Relaxed structures from a DFT study of Cl at the coincidence interface of Ir(111) with bcc Ta(110)

They can include metastable forms and reference structures, such as a clean host or a free molecule. Learned potentials proposed many of the starting structures, and made any amorphous part.

A periodic cell (ClIr72Ta40), relaxed in r2SCAN with the first 22 atoms held:
113
Lattice="-4.078 7.0634 0 -6.7967 -7.0634 0 -0.947 -0.6161 22.7645" pbc="T T T"
Ta -8.378 -6.227 19.543
Ta -6.576 -2.019 19.515
Ta -7.019 0.836 19.543
Ta -5.216 5.044 19.515
Ta -5.884 -4.932 19.557
Ta -8.95 -3.5 19.553
Ta -9.434 -0.747 19.55
Ta -3.997 -0.747 19.55
Ta -4.524 2.131 19.557
Ta -7.591 3.563 19.553
Ir -7.077 -4.745 21.827
Ir -8.327 -2.372 21.829
Ir -5.56 -2.445 21.777
Ir -2.89 -2.372 21.829
Ir -2.92 2.25 21.818
Ir -8.357 2.25 21.818
Ir -5.717 2.318 21.827
Ir -4.201 4.618 21.777
Ir -7.022 -0.145 21.869
Ir -1.585 -0.145 21.869
Ir -9.772 0.006 21.919
Ir -4.335 0.006 21.919
Ir -7.438 -4.968 1.331
Ir -8.767 -2.614 1.324
Ir -6.062 -2.583 1.302
Ir -3.327 -2.615 1.321
Ir -10.142 -0.259 1.326
Ir -4.705 -0.258 1.327
Ir -7.458 -0.221 1.342
Ir -2.019 -0.22 1.344
Ir -8.814 2.149 1.343
Ir -6.079 2.095 1.325
Ir -3.375 2.148 1.348
Ir -4.701 4.479 1.302
Ir -6.077 -5.741 3.534
Ir -7.424 -3.385 3.532
Ir -4.714 -3.373 3.529
Ir -8.794 -1.035 3.531
Ir -6.081 -1.029 3.532
Ir -3.359 -1.04 3.527
Ir -7.444 1.327 3.527
Ir -4.722 1.318 3.528
Ir -2.006 1.327 3.535
Ir -6.067 3.678 3.523
Ir -3.352 3.692 3.533
Ir -4.719 6.034 3.526
Ir -6.077 -4.173 5.735
Ir -10.152 -1.816 5.738
Ir -7.438 -1.819 5.745
Ir -4.726 -1.815 5.736
Ir -1.998 -1.831 5.729
Ir -8.792 0.527 5.737
Ir -6.087 0.539 5.742
Ir -3.365 0.519 5.73
Ir -0.643 0.537 5.726
Ir -7.436 2.894 5.732
Ir -4.717 2.885 5.729
Ir -2.002 2.893 5.733
Ir -7.44 -4.965 7.933
Ir -6.069 -2.628 7.933
Ir -3.38 -2.589 7.934
Ir -1.984 -0.27 7.913
Ir -10.165 -0.227 7.927
Ir -4.745 -0.238 7.942
Ir -8.795 2.078 7.926
Ir -6.097 2.131 7.942
Ir -3.348 2.062 7.912
Ir -4.697 4.438 7.934
Ir -8.81 -2.599 7.955
Ir -7.456 -0.258 7.979
Ir -4.737 -3.429 10.146
Ir -7.451 -3.344 10.144
Ir -3.339 3.563 10.133
Ir -6.096 3.76 10.15
Ir -6.088 -5.724 10.224
Ir -3.413 -1.015 10.18
Ir -2.018 1.236 10.174
Ir -4.783 1.317 10.181
Ir -4.701 5.979 10.175
Ir -6.103 -1.088 10.253
Ir -8.859 -1.046 10.258
Ir -7.39 1.3 10.257
Ta -7.839 -4.737 12.327
Ta -4.416 -2.085 12.359
Ta -7.838 -1.612 12.505
Ta -1.98 -1.105 12.481
Ta -10.444 -0.084 12.483
Ta -5.92 0.299 12.51
Ta -3.486 1.33 12.49
Ta -8.537 1.801 12.487
Ta -6.087 3.022 12.546
Ta -3.55 4.242 12.535
Cl -6.112 -3.441 13.235
Ta -3.988 -0.568 14.83
Ta -1.561 0.745 14.828
Ta -8.925 -3.53 14.913
Ta -9.364 -0.712 14.945
Ta -7.079 0.863 14.947
Ta -4.619 2.219 14.929
Ta -7.519 3.686 14.928
Ta -5.023 5 14.931
Ta -5.966 -5.005 15.045
Ta -6.406 -1.91 15.047
Ta -7.428 -4.181 17.226
Ta -4.967 -2.758 17.215
Ta -2.519 -1.332 17.194
Ta -10.943 0.05 17.229
Ta -5.514 0.07 17.234
Ta -3.084 1.469 17.203
Ta -6.048 2.901 17.226
Ta -3.624 4.285 17.212
Ta -7.986 -1.338 17.255
Ta -8.496 1.469 17.261

A periodic cell (ClIr72Ta40), relaxed in r2SCAN with the first 22 atoms held:
113
Lattice="-4.078 7.0634 0 -6.7967 -7.0634 0 -0.947 -0.6161 22.7645" pbc="T T T"
Ta -8.378 -6.227 19.543
Ta -6.576 -2.019 19.515
Ta -7.019 0.836 19.543
Ta -5.216 5.044 19.515
Ta -5.884 -4.932 19.557
Ta -8.95 -3.5 19.553
Ta -9.434 -0.747 19.55
Ta -3.997 -0.747 19.55
Ta -4.524 2.131 19.557
Ta -7.591 3.563 19.553
Ir -7.077 -4.745 21.827
Ir -8.327 -2.372 21.829
Ir -5.56 -2.445 21.777
Ir -2.89 -2.372 21.829
Ir -2.92 2.25 21.818
Ir -8.357 2.25 21.818
Ir -5.717 2.318 21.827
Ir -4.201 4.618 21.777
Ir -7.022 -0.145 21.869
Ir -1.585 -0.145 21.869
Ir -9.772 0.006 21.919
Ir -4.335 0.006 21.919
Ir -7.44 -4.964 1.329
Ir -8.766 -2.61 1.323
Ir -6.06 -2.578 1.298
Ir -3.327 -2.609 1.327
Ir -10.144 -0.254 1.322
Ir -4.705 -0.253 1.329
Ir -7.459 -0.213 1.339
Ir -2.019 -0.215 1.345
Ir -6.078 2.1 1.331
Ir -8.814 2.153 1.343
Ir -3.376 2.154 1.348
Ir -4.7 4.486 1.303
Ir -6.083 -5.733 3.53
Ir -7.429 -3.375 3.527
Ir -4.717 -3.362 3.528
Ir -8.798 -1.027 3.518
Ir -6.085 -1.023 3.522
Ir -3.359 -1.026 3.531
Ir -7.447 1.335 3.533
Ir -4.721 1.33 3.533
Ir -2.004 1.338 3.534
Ir -6.065 3.688 3.53
Ir -3.353 3.702 3.537
Ir -4.717 6.046 3.529
Ir -8.796 -4.158 5.745
Ir -6.078 -4.164 5.73
Ir -10.162 -1.801 5.745
Ir -7.448 -1.805 5.737
Ir -4.726 -1.8 5.718
Ir -1.995 -1.806 5.735
Ir -8.81 0.536 5.727
Ir -3.362 0.537 5.739
Ir -6.094 0.551 5.731
Ir -0.658 0.553 5.749
Ir -7.434 2.905 5.731
Ir -4.709 2.899 5.732
Ir -6.083 -2.597 7.896
Ir -3.387 -2.553 7.906
Ir -10.187 -0.214 7.949
Ir -4.758 -0.23 7.929
Ir -8.785 2.08 7.917
Ir -6.074 2.123 7.916
Ir -3.333 2.086 7.936
Ir -4.7 4.454 7.932
Ir -7.434 -4.921 7.96
Ir -8.82 -2.576 7.975
Ir -7.471 -0.247 7.954
Ir -2.011 -0.248 7.972
Ir -4.71 -3.411 10.026
Ir -6.102 3.722 10.06
Ir -6.091 -5.691 10.249
Ir -7.43 -3.299 10.197
Ir -6.127 -1.033 10.18
Ir -3.436 -1.014 10.24
Ir -7.388 1.312 10.205
Ir -4.71 1.33 10.195
Ir -1.928 1.298 10.223
Ir -3.375 3.606 10.179
Ir -8.904 -0.996 10.26
Ir -4.77 5.971 10.252
Ta -5.444 -2.577 12.354
Ta -5.545 2.687 12.365
Ta -7.502 -4.288 12.538
Ta -2.357 -1.392 12.509
Ta -10.913 0.082 12.526
Ta -5.482 0.055 12.523
Ta -3.035 1.41 12.531
Ta -8.566 1.495 12.476
Ta -7.945 -1.316 12.575
Ta -3.503 4.425 12.557
Cl -7.533 3.601 12.842
Ta -5.955 -4.882 14.913
Ta -8.906 -3.478 14.914
Ta -6.493 -2.048 14.931
Ta -4.009 -0.652 14.912
Ta -9.45 -0.625 14.927
Ta -1.56 0.741 14.915
Ta -6.993 0.76 14.913
Ta -4.504 2.142 14.933
Ta -5.05 4.985 14.927
Ta -7.545 3.581 15.102
Ta -7.41 -4.189 17.213
Ta -2.536 -1.367 17.208
Ta -7.982 -1.348 17.21
Ta -10.95 0.048 17.231
Ta -5.51 0.047 17.241
Ta -8.511 1.478 17.217
Ta -3.061 1.459 17.215
Ta -3.627 4.286 17.205
Ta -5.029 -2.756 17.254
Ta -6.011 2.849 17.272

A periodic cell (ClIr71Ta40), relaxed in r2SCAN with the first 22 atoms held:
112
Lattice="-4.078 7.0634 0 -6.7967 -7.0634 0 -0.947 -0.6161 22.7645" pbc="T T T"
Ta -8.378 -6.227 19.543
Ta -6.576 -2.019 19.515
Ta -7.019 0.836 19.543
Ta -5.216 5.044 19.515
Ta -5.884 -4.932 19.557
Ta -8.95 -3.5 19.553
Ta -9.434 -0.747 19.55
Ta -3.997 -0.747 19.55
Ta -4.524 2.131 19.557
Ta -7.591 3.563 19.553
Ir -7.077 -4.745 21.827
Ir -8.327 -2.372 21.829
Ir -5.56 -2.445 21.777
Ir -2.89 -2.372 21.829
Ir -2.92 2.25 21.818
Ir -8.357 2.25 21.818
Ir -5.717 2.318 21.827
Ir -4.201 4.618 21.777
Ir -7.022 -0.145 21.869
Ir -1.585 -0.145 21.869
Ir -9.772 0.006 21.919
Ir -4.335 0.006 21.919
Ir -7.435 -4.961 1.343
Ir -8.76 -2.607 1.334
Ir -6.054 -2.573 1.312
Ir -3.326 -2.606 1.337
Ir -10.139 -0.251 1.337
Ir -4.703 -0.25 1.34
Ir -6.075 2.103 1.343
Ir -4.698 4.49 1.313
Ir -7.453 -0.213 1.355
Ir -2.018 -0.214 1.356
Ir -8.809 2.155 1.357
Ir -3.371 2.154 1.357
Ir -7.422 -3.372 3.545
Ir -8.792 -1.021 3.544
Ir -4.716 1.336 3.543
Ir -4.711 6.052 3.547
Ir -6.076 -5.726 3.552
Ir -4.709 -3.357 3.552
Ir -6.081 -1.017 3.558
Ir -3.35 -1.018 3.564
Ir -7.438 1.345 3.55
Ir -1.997 1.344 3.551
Ir -6.057 3.695 3.551
Ir -3.348 3.706 3.55
Ir -7.441 -6.504 5.778
Ir -6.071 -4.16 5.765
Ir -8.784 -4.149 5.771
Ir -10.149 -1.795 5.768
Ir -7.43 -1.798 5.762
Ir -4.715 -1.791 5.758
Ir -1.992 -1.797 5.757
Ir -8.794 0.541 5.762
Ir -3.357 0.545 5.76
Ir -6.083 0.561 5.762
Ir -7.432 2.91 5.761
Ir -4.711 2.91 5.751
Ir -3.359 2.112 7.904
Ir -7.456 -4.914 8.011
Ir -8.79 -2.564 7.981
Ir -6.045 -2.601 7.95
Ir -3.367 -2.566 7.965
Ir -10.179 -0.23 7.984
Ir -7.444 -0.241 8
Ir -4.736 -0.212 7.974
Ir -2.007 -0.245 8.008
Ir -8.774 2.09 7.951
Ir -6.057 2.161 7.973
Ir -4.696 4.46 7.954
Ir -4.676 -3.444 10.159
Ir -7.375 -3.274 10.22
Ir -6.105 -1.052 10.247
Ir -6.097 3.778 10.205
Ir -4.701 5.955 10.2
Ir -6.038 -5.706 10.253
Ir -8.848 -0.968 10.279
Ir -3.44 -1.034 10.272
Ir -7.353 1.318 10.267
Ir -4.743 1.368 10.274
Ir -1.801 1.165 10.426
Cl -3.139 3.051 10.556
Ta -4.994 -2.695 12.536
Ta -2.417 -1.422 12.55
Ta -10.916 0.032 12.527
Ta -5.517 0.049 12.545
Ta -8.553 1.48 12.536
Ta -6.072 2.784 12.544
Ta -3.655 4.383 12.48
Ta -7.367 -4.298 12.561
Ta -7.876 -1.451 12.551
Ta -3.126 1.431 12.634
Ta -8.936 -3.492 14.844
Ta -5.919 -4.914 14.898
Ta -6.469 -2.097 14.893
Ta -9.449 -0.679 14.895
Ta -4.01 -0.67 14.9
Ta -7.03 0.745 14.894
Ta -1.574 0.739 14.914
Ta -4.579 2.152 14.912
Ta -7.565 3.571 14.867
Ta -5.096 4.972 14.885
Ta -7.419 -4.2 17.194
Ta -4.995 -2.78 17.184
Ta -7.983 -1.369 17.187
Ta -2.539 -1.368 17.189
Ta -10.954 0.037 17.225
Ta -5.519 0.035 17.227
Ta -8.52 1.458 17.196
Ta -3.08 1.456 17.204
Ta -6.057 2.861 17.2
Ta -3.636 4.28 17.181

A periodic cell (ClIr72Ta40), relaxed in r2SCAN with the first 22 atoms held:
113
Lattice="-4.078 7.0634 0 -6.7967 -7.0634 0 -0.947 -0.6161 22.7645" pbc="T T T"
Ta -8.378 -6.227 19.543
Ta -6.576 -2.019 19.515
Ta -7.019 0.836 19.543
Ta -5.216 5.044 19.515
Ta -5.884 -4.932 19.557
Ta -8.95 -3.5 19.553
Ta -9.434 -0.747 19.55
Ta -3.997 -0.747 19.55
Ta -4.524 2.131 19.557
Ta -7.591 3.563 19.553
Ir -7.077 -4.745 21.827
Ir -8.327 -2.372 21.829
Ir -5.56 -2.445 21.777
Ir -2.89 -2.372 21.829
Ir -2.92 2.25 21.818
Ir -8.357 2.25 21.818
Ir -5.717 2.318 21.827
Ir -4.201 4.618 21.777
Ir -7.022 -0.145 21.869
Ir -1.585 -0.145 21.869
Ir -9.772 0.006 21.919
Ir -4.335 0.006 21.919
Ir -7.414 -4.97 1.325
Ir -8.742 -2.614 1.326
Ir -6.037 -2.582 1.303
Ir -3.305 -2.615 1.323
Ir -10.122 -0.261 1.326
Ir -4.686 -0.26 1.326
Ir -7.435 -0.221 1.344
Ir -2.001 -0.223 1.339
Ir -8.789 2.149 1.347
Ir -6.057 2.094 1.327
Ir -3.353 2.151 1.341
Ir -4.678 4.482 1.299
Ir -6.044 -5.743 3.526
Ir -7.385 -3.389 3.529
Ir -4.673 -3.371 3.533
Ir -8.758 -1.038 3.53
Ir -6.04 -1.027 3.531
Ir -3.32 -1.034 3.53
Ir -7.404 1.332 3.531
Ir -4.679 1.326 3.523
Ir -1.972 1.326 3.519
Ir -6.029 3.679 3.53
Ir -3.318 3.69 3.533
Ir -4.685 6.035 3.528
Ir -7.399 -6.529 5.729
Ir -8.745 -4.176 5.727
Ir -6.02 -4.18 5.734
Ir -10.105 -1.814 5.731
Ir -7.374 -1.824 5.731
Ir -4.662 -1.815 5.739
Ir -1.947 -1.818 5.747
Ir -8.746 0.522 5.73
Ir -6.037 0.544 5.734
Ir -3.31 0.528 5.731
Ir -7.389 2.895 5.744
Ir -4.673 2.89 5.73
Ir -7.386 -4.957 7.93
Ir -8.735 -2.618 7.909
Ir -5.972 -2.64 7.928
Ir -7.369 -0.257 7.928
Ir -10.133 -0.233 7.927
Ir -4.676 -0.221 7.926
Ir -8.723 2.067 7.934
Ir -3.303 2.083 7.917
Ir -4.627 4.433 7.927
Ir -3.296 -2.597 7.968
Ir -1.965 -0.257 7.966
Ir -6.022 2.124 7.959
Ir -8.736 -1.06 10.027
Ir -7.345 -3.342 10.121
Ir -6.028 -5.754 10.202
Ir -4.586 -3.494 10.165
Ir -6.018 -1.09 10.176
Ir -3.38 -1.011 10.224
Ir -4.682 1.339 10.214
Ir -1.882 1.294 10.242
Ir -3.231 3.606 10.181
Ir -5.97 3.758 10.198
Ir -4.648 6.001 10.182
Ir -7.33 1.252 10.3
Ta -7.437 -6.773 12.445
Ta -7.575 -1.554 12.356
Ta -7.528 -4.174 12.533
Ta -5 -2.714 12.529
Ta -5.501 0.095 12.52
Ta -8.67 1.561 12.508
Ta -3.247 1.553 12.507
Ta -6.178 2.776 12.52
Ta -3.857 4.354 12.497
Ta -2.587 -1.474 12.558
Cl -9.528 -0.643 12.852
Ta -6.018 -4.858 14.926
Ta -8.997 -3.458 14.893
Ta -6.5 -2.071 14.921
Ta -4.08 -0.653 14.915
Ta -7.046 0.761 14.91
Ta -4.641 2.193 14.901
Ta -7.631 3.56 14.901
Ta -5.221 5.007 14.935
Ta -1.717 0.811 14.96
Ta -9.545 -0.627 15.119
Ta -7.457 -4.18 17.22
Ta -5.023 -2.777 17.198
Ta -2.586 -1.352 17.212
Ta -5.55 0.044 17.23
Ta -8.544 1.466 17.218
Ta -3.131 1.479 17.215
Ta -6.089 2.871 17.205
Ta -3.675 4.304 17.205
Ta -7.982 -1.367 17.253
Ta -11.025 0.075 17.302

A periodic cell (ClIr72Ta40), relaxed in r2SCAN with the first 22 atoms held:
113
Lattice="-4.078 7.0634 0 -6.7967 -7.0634 0 -0.947 -0.6161 22.7645" pbc="T T T"
Ta -8.378 -6.227 19.543
Ta -6.576 -2.019 19.515
Ta -7.019 0.836 19.543
Ta -5.216 5.044 19.515
Ta -5.884 -4.932 19.557
Ta -8.95 -3.5 19.553
Ta -9.434 -0.747 19.55
Ta -3.997 -0.747 19.55
Ta -4.524 2.131 19.557
Ta -7.591 3.563 19.553
Ir -7.077 -4.745 21.827
Ir -8.327 -2.372 21.829
Ir -5.56 -2.445 21.777
Ir -2.89 -2.372 21.829
Ir -2.92 2.25 21.818
Ir -8.357 2.25 21.818
Ir -5.717 2.318 21.827
Ir -4.201 4.618 21.777
Ir -7.022 -0.145 21.869
Ir -1.585 -0.145 21.869
Ir -9.772 0.006 21.919
Ir -4.335 0.006 21.919
Ir -7.448 -4.961 1.327
Ir -4.745 -4.907 1.345
Ir -8.775 -2.606 1.318
Ir -6.069 -2.574 1.302
Ir -3.336 -2.606 1.326
Ir -10.151 -0.25 1.327
Ir -7.466 -0.212 1.342
Ir -4.714 -0.25 1.329
Ir -2.029 -0.214 1.342
Ir -6.089 2.103 1.332
Ir -3.386 2.156 1.345
Ir -4.71 4.489 1.299
Ir -6.098 -5.727 3.528
Ir -7.445 -3.372 3.519
Ir -4.731 -3.355 3.534
Ir -8.813 -1.023 3.527
Ir -6.095 -1.016 3.532
Ir -3.373 -1.022 3.531
Ir -7.46 1.341 3.532
Ir -4.736 1.336 3.532
Ir -2.022 1.343 3.536
Ir -6.08 3.694 3.527
Ir -3.368 3.707 3.526
Ir -4.736 6.049 3.529
Ir -6.101 -4.15 5.727
Ir -7.463 -1.8 5.735
Ir -4.743 -1.792 5.739
Ir -2.021 -1.802 5.738
Ir -8.826 0.54 5.728
Ir -3.385 0.541 5.737
Ir -6.111 0.556 5.74
Ir -0.674 0.555 5.735
Ir -7.458 2.912 5.728
Ir -4.736 2.905 5.731
Ir -2.025 2.915 5.733
Ir -3.387 5.266 5.737
Ir -7.474 -4.915 7.925
Ir -8.85 -2.571 7.942
Ir -6.103 -2.588 7.938
Ir -3.406 -2.568 7.944
Ir -10.218 -0.217 7.938
Ir -4.77 -0.21 7.942
Ir -8.829 2.102 7.889
Ir -6.101 2.149 7.925
Ir -3.373 2.088 7.934
Ir -4.735 4.459 7.936
Ir -7.49 -0.24 7.955
Ir -2.044 -0.243 7.974
Ir -4.749 -3.436 10.101
Ir -7.468 1.356 10.069
Ir -3.379 3.624 10.135
Ir -6.16 -5.694 10.17
Ir -7.487 -3.275 10.177
Ir -6.159 -1.041 10.193
Ir -3.467 -1.016 10.246
Ir -1.974 1.318 10.218
Ir -4.774 1.371 10.225
Ir -6.12 3.77 10.193
Ir -4.785 5.998 10.217
Ir -8.904 -0.992 10.289
Ta -4.928 -0.15 12.431
Ta -8.849 1.716 12.358
Ta -7.435 -4.269 12.516
Ta -4.939 -2.731 12.525
Ta -7.812 -1.503 12.525
Ta -2.33 -1.458 12.529
Ta -10.941 0.052 12.518
Ta -3.026 1.601 12.525
Ta -5.949 2.761 12.489
Ta -3.594 4.396 12.515
Cl -6.972 0.65 12.892
Ta -5.919 -4.885 14.923
Ta -8.881 -3.449 14.88
Ta -6.398 -2.103 14.936
Ta -9.447 -0.645 14.914
Ta -1.54 0.766 14.9
Ta -4.481 2.159 14.923
Ta -7.511 3.573 14.884
Ta -5.053 4.972 14.903
Ta -3.906 -0.698 14.961
Ta -6.954 0.754 15.15
Ta -7.403 -4.188 17.208
Ta -4.97 -2.782 17.21
Ta -7.965 -1.35 17.209
Ta -2.499 -1.369 17.205
Ta -10.935 0.052 17.231
Ta -3.043 1.464 17.216
Ta -6.026 2.862 17.221
Ta -3.613 4.292 17.186
Ta -5.453 0.027 17.307
Ta -8.532 1.482 17.27

A periodic cell (ClIr71Ta40), relaxed in r2SCAN with the first 22 atoms held:
112
Lattice="-4.078 7.0634 0 -6.7967 -7.0634 0 -0.947 -0.6161 22.7645" pbc="T T T"
Ta -8.378 -6.227 19.543
Ta -6.576 -2.019 19.515
Ta -7.019 0.836 19.543
Ta -5.216 5.044 19.515
Ta -5.884 -4.932 19.557
Ta -8.95 -3.5 19.553
Ta -9.434 -0.747 19.55
Ta -3.997 -0.747 19.55
Ta -4.524 2.131 19.557
Ta -7.591 3.563 19.553
Ir -7.077 -4.745 21.827
Ir -8.327 -2.372 21.829
Ir -5.56 -2.445 21.777
Ir -2.89 -2.372 21.829
Ir -2.92 2.25 21.818
Ir -8.357 2.25 21.818
Ir -5.717 2.318 21.827
Ir -4.201 4.618 21.777
Ir -7.022 -0.145 21.869
Ir -1.585 -0.145 21.869
Ir -9.772 0.006 21.919
Ir -4.335 0.006 21.919
Ir -7.444 -4.977 1.343
Ir -8.771 -2.621 1.337
Ir -6.064 -2.588 1.312
Ir -3.333 -2.622 1.34
Ir -10.149 -0.266 1.337
Ir -4.708 -0.265 1.339
Ir -6.084 2.088 1.341
Ir -4.707 4.474 1.315
Ir -7.462 -0.23 1.352
Ir -2.024 -0.23 1.353
Ir -8.819 2.14 1.357
Ir -3.38 2.14 1.361
Ir -6.086 -5.752 3.547
Ir -4.722 -3.385 3.546
Ir -8.802 -1.045 3.546
Ir -6.091 -1.042 3.546
Ir -2.014 1.319 3.55
Ir -6.074 3.666 3.548
Ir -3.363 3.681 3.547
Ir -7.435 -3.397 3.553
Ir -3.374 -1.047 3.558
Ir -7.451 1.316 3.553
Ir -4.733 1.31 3.553
Ir -4.724 6.028 3.567
Ir -6.083 -4.193 5.764
Ir -7.449 -1.84 5.773
Ir -4.73 -1.828 5.76
Ir -2.014 -1.838 5.754
Ir -8.812 0.502 5.77
Ir -6.101 0.516 5.768
Ir -3.372 0.513 5.76
Ir -0.664 0.528 5.759
Ir -7.444 2.874 5.764
Ir -4.725 2.871 5.764
Ir -2.007 2.877 5.77
Ir -3.377 5.234 5.76
Ir -6.071 -2.655 7.946
Ir -7.451 -4.958 7.988
Ir -8.85 -2.629 7.958
Ir -3.399 -2.615 7.964
Ir -7.47 -0.302 8.016
Ir -4.76 -0.254 7.967
Ir -2.03 -0.288 7.996
Ir -10.199 -0.247 7.977
Ir -8.803 2.049 7.959
Ir -6.095 2.085 7.979
Ir -3.327 2.052 7.962
Ir -4.726 4.428 7.955
Ir -6.109 -5.707 10.214
Ir -4.67 -3.51 10.206
Ir -6.036 -1.111 10.238
Ir -4.739 1.293 10.248
Ir -3.457 3.556 10.188
Ir -6.114 3.713 10.166
Ir -3.45 -1.072 10.271
Ir -9.029 -0.991 10.339
Ir -7.388 1.255 10.308
Ir -1.965 1.254 10.255
Ir -4.805 5.959 10.254
Cl -7.581 -2.754 10.623
Ta -7.355 -4.196 12.503
Ta -4.9 -2.581 12.55
Ta -10.902 0.168 12.514
Ta -8.534 1.626 12.546
Ta -3.068 1.62 12.524
Ta -5.979 2.885 12.543
Ta -3.57 4.489 12.542
Ta -2.376 -1.321 12.557
Ta -7.828 -1.221 12.641
Ta -5.444 0.169 12.555
Ta -8.858 -3.41 14.846
Ta -5.906 -4.818 14.885
Ta -6.419 -1.994 14.908
Ta -9.418 -0.573 14.908
Ta -3.961 -0.584 14.9
Ta -6.981 0.84 14.909
Ta -1.544 0.836 14.888
Ta -4.515 2.247 14.894
Ta -7.51 3.657 14.866
Ta -5.063 5.059 14.894
Ta -7.397 -4.158 17.191
Ta -4.974 -2.738 17.188
Ta -7.958 -1.318 17.192
Ta -2.517 -1.323 17.187
Ta -10.939 0.082 17.223
Ta -5.495 0.084 17.231
Ta -8.499 1.506 17.2
Ta -3.053 1.502 17.197
Ta -6.035 2.902 17.195
Ta -3.61 4.323 17.18

A slab (ClIr72Ta40), relaxed in r2SCAN with the first 22 atoms held:
113
Lattice="-4.078 7.0634 0 -6.7967 -7.0634 0 0 0 33.3" pbc="T T F"
Ta -5.884 -4.932 13.444
Ta -3.513 -3.5 13.44
Ta -6.576 -2.019 13.402
Ta -9.434 -0.747 13.437
Ta -3.997 -0.747 13.437
Ta -7.019 0.836 13.43
Ta -1.581 0.836 13.43
Ta -4.524 2.131 13.444
Ta -2.153 3.563 13.44
Ta -5.216 5.044 13.402
Ir -7.077 -4.745 15.714
Ir -8.327 -2.372 15.716
Ir -5.56 -2.445 15.664
Ir -2.89 -2.372 15.716
Ir -2.92 2.25 15.705
Ir -8.357 2.25 15.705
Ir -5.717 2.318 15.714
Ir -4.201 4.618 15.664
Ir -7.022 -0.145 15.756
Ir -1.585 -0.145 15.756
Ir -9.772 0.006 15.806
Ir -4.335 0.006 15.806
Cl -6.625 -2.39 4.657
Ta -7.459 -4.241 6.472
Ta -4.892 -2.816 6.46
Ta -2.538 -1.369 6.514
Ta -8.062 -1.332 6.459
Ta -0.095 0.032 6.502
Ta -5.524 0.086 6.51
Ta -8.531 1.444 6.524
Ta -3.089 1.446 6.495
Ta -6.087 2.883 6.504
Ta -3.627 4.264 6.53
Ta -5.946 -4.904 8.75
Ta -6.487 -2.081 8.704
Ta -4.043 -0.662 8.75
Ta -2.13 3.57 8.744
Ta -3.481 -3.495 8.776
Ta -9.489 -0.656 8.778
Ta -7.021 0.748 8.753
Ta -1.593 0.745 8.752
Ta -4.576 2.166 8.751
Ta -5.126 4.988 8.777
Ta -7.415 -4.199 11.075
Ta -5.011 -2.775 11.06
Ta -7.981 -1.368 11.074
Ta -2.56 -1.366 11.081
Ta -5.528 0.039 11.097
Ta -0.095 0.041 11.107
Ta -8.526 1.46 11.078
Ta -3.088 1.462 11.091
Ta -6.051 2.862 11.09
Ta -3.634 4.287 11.068
Ir -5.675 -5.524 18.011
Ir -7 -3.191 17.967
Ir -4.269 -3.219 17.991
Ir -5.647 -0.862 17.995
Ir -8.398 -0.828 18.009
Ir -2.961 -0.828 18.01
Ir -7.021 1.488 17.994
Ir -4.315 1.54 18.011
Ir -1.584 1.488 17.994
Ir -2.909 3.844 17.991
Ir -5.64 3.873 17.967
Ir -4.288 6.202 17.995
Ir -7.017 -6.34 20.205
Ir -8.362 -3.983 20.204
Ir -5.649 -3.972 20.206
Ir -9.732 -1.636 20.206
Ir -7.015 -1.63 20.208
Ir -4.295 -1.636 20.206
Ir -1.578 -1.63 20.208
Ir -8.379 0.728 20.206
Ir -5.657 0.723 20.205
Ir -2.942 0.728 20.206
Ir -7.003 3.08 20.204
Ir -4.29 3.091 20.206
Ir -7.013 -4.766 22.427
Ir -8.371 -2.413 22.435
Ir -5.651 -2.414 22.432
Ir -2.934 -2.413 22.435
Ir -9.729 -0.058 22.431
Ir -7.011 -0.057 22.432
Ir -4.292 -0.058 22.431
Ir -1.574 -0.057 22.432
Ir -8.369 2.296 22.431
Ir -5.653 2.297 22.427
Ir -2.932 2.296 22.431
Ir -4.292 4.649 22.432
Ir -5.652 -5.552 24.639
Ir -7.01 -3.198 24.64
Ir -4.291 -3.198 24.642
Ir -8.372 -0.844 24.64
Ir -5.652 -0.844 24.641
Ir -2.934 -0.844 24.64
Ir -7.011 1.511 24.638
Ir -4.293 1.512 24.639
Ir -1.573 1.511 24.638
Ir -5.651 3.865 24.64
Ir -2.932 3.865 24.642
Ir -4.293 6.22 24.641
Ir -7.013 -6.334 26.81
Ir -8.372 -3.982 26.812
Ir -5.653 -3.981 26.811
Ir -9.732 -1.626 26.811
Ir -7.013 -1.628 26.811
Ir -4.295 -1.626 26.811
Ir -1.576 -1.628 26.811
Ir -8.37 0.727 26.81
Ir -5.653 0.73 26.811
Ir -2.932 0.727 26.81
Ir -7.013 3.081 26.812
Ir -4.294 3.082 26.811
